Trigonal Lu3TeSe2H3 from first principles

This crystal was modelled from LuTeH (P-6m2; itself a constructed crystal) by replacing 66.7% of the Te by Se in an ordered pattern.

Method
Structure relaxed by r2SCAN in the program VASP. Relaxed separately: the hybrid HSE06 (VASP), PBEsol (VASP) and the machine-learned potential PET-OMAD-S.

Computing times, on virtual CPUs of a shared Intel Xeon server
Method | k-points | One run
r2SCAN (VASP) | 5×5×5 | 4.3 min on 1 CPU
PBEsol (VASP) | 5×5×5 | 1.8 min on 1 CPU
SCAN+rVV10 (VASP) | 5×5×5 | 2.9 min on 2 CPUs
r2SCAN+rVV10 (VASP) | 5×5×5 | 7.5 min on 1 CPU
DSH (VASP) | 3×3×3 | 4.4 min on 12 CPUs
HSE06 (VASP) | 3×3×3 | 5.8 min on 16 CPUs
PET-OMAD-S | n/a | under 1 s on 1 CPU
One run is the wall time to compute the 9-atom cell from scratch, at fixed geometry with those k-points, plus any analysis of its bands, orbitals and charges, which differs between methods. One run of DSH (VASP) leaves out the run for its permittivity. Semilocal runs correct the energies, forces and stresses of HSE06 (VASP) for a coarse k-mesh, and a single run's time leaves them out.

Spin-orbit coupling is left out of the properties listed below, though the crystal holds Te. The HSE06 k-mesh is coarse, which can put its gap about 0.05 eV off.

Structure
data_Lu3TeSe2H3
_symmetry_space_group_name_H-M 'R32'
_symmetry_Int_Tables_number 155
_cell_length_a 6.602
_cell_length_b 6.602
_cell_length_c 11.849
_cell_angle_alpha 90
_cell_angle_beta 90
_cell_angle_gamma 120
loop_
_atom_site_label
_atom_site_fract_x
_atom_site_fract_y
_atom_site_fract_z
H1 0 0.6654 0
Se1 0 0 0.1669
Te1 0 0 0.5
Lu1 0 0.3246 0

Stability
At 0 K, PBEsol finds no imaginary vibration at the zone centre. Its r2SCAN energy of mixing from LuTeH and LuSeH in the P-6m2 structure is +26 meV/atom.

Properties
Property | r2SCAN | HSE06 | PBEsol | PET-OMAD-S
Band gap (eV) | 1.89 | 2.13 | 1.20 | n/a
Formation energy (eV/atom) | −1.413 | −1.400 | −1.295 | −1.159
Volume per atom (Å³) | 16.56 | 16.60 | 15.90 | 16.06
Mean static permittivity | n/a | n/a | 15.7 | n/a
Bulk modulus (GPa) | 83 | n/a | 88 | 82
Harmonic-mean electron mass (m_e) | 0.247 | n/a | 0.228 | n/a
Harmonic-mean hole mass (m_e) | 0.20 | n/a | 0.15 | n/a

In r2SCAN the gap is indirect; the conduction edge is mainly Lu d.